Relaxed point defects in Nb5Ge3 (I4/mcm)

Each is one defect in a periodic cell, named by the atoms that it adds and removes. Nearby atoms may have rearranged, and its site needn't be the most stable one. Unless it was free, the lattice is the bulk crystal's, which may come from another functional.

One interstitial O atom (Ge18Nb30O), relaxed in r2SCAN with the lattice free:
49
Lattice="0.0381 -10.2259 0 10.2259 -0.0381 0 5.0939 5.0939 7.7491" pbc="T T T"
Nb 10.251 -5.155 1.258
Ge 5.12 -5.052 1.282
Nb 5.069 -0.073 1.273
Ge 10.316 -0.06 1.282
Nb 9.461 -8.007 2.509
Nb 4.385 -7.383 2.539
Nb 7.398 -5.944 2.509
Nb 2.862 -4.36 2.533
Nb 11.008 -2.318 2.533
Nb 7.985 -0.795 2.539
Ge 1.72 -6.822 2.554
Ge 8.545 -3.46 2.554
Nb 5.891 -2.831 2.578
Ge 3.407 -1.734 2.593
Nb 2.31 0.749 2.578
Ge 6.8 1.658 2.797
Nb 10.229 -5.176 3.834
Ge 5.15 -5.124 3.845
Ge 10.243 -0.03 3.845
Nb 5.097 -0.044 3.856
Ge 11.932 -3.474 4.893
Ge 8.539 -6.866 5.097
Nb 7.442 -4.383 5.113
Ge 6.814 -1.728 5.136
Ge 3.413 1.672 5.136
Nb 10.985 2.263 5.113
Nb 13.117 -5.927 5.151
Nb 4.329 -2.875 5.182
Nb 9.479 -2.289 5.151
Nb 12.492 -0.85 5.182
Nb 7.955 0.734 5.157
Nb 5.875 2.814 5.157
Ge 5.222 -5.154 6.409
Nb 10.201 -5.205 6.417
Nb 5.119 -0.023 6.432
Ge 10.214 0.042 6.409
Nb 13.286 -4.429 7.72
O 11.371 -4.035 7.72
Ge 8.502 -3.437 7.72
Nb 5.903 -2.866 7.72
Nb 10.976 -2.12 7.72
Ge 13.669 -1.736 7.72
Nb 7.977 -0.779 7.72
Nb 12.502 0.723 7.72
Ge 6.803 1.662 7.72
Nb 9.419 2.279 7.72
Nb 14.588 2.797 7.72
Ge 11.93 3.322 7.72
Nb 7.42 4.277 7.72
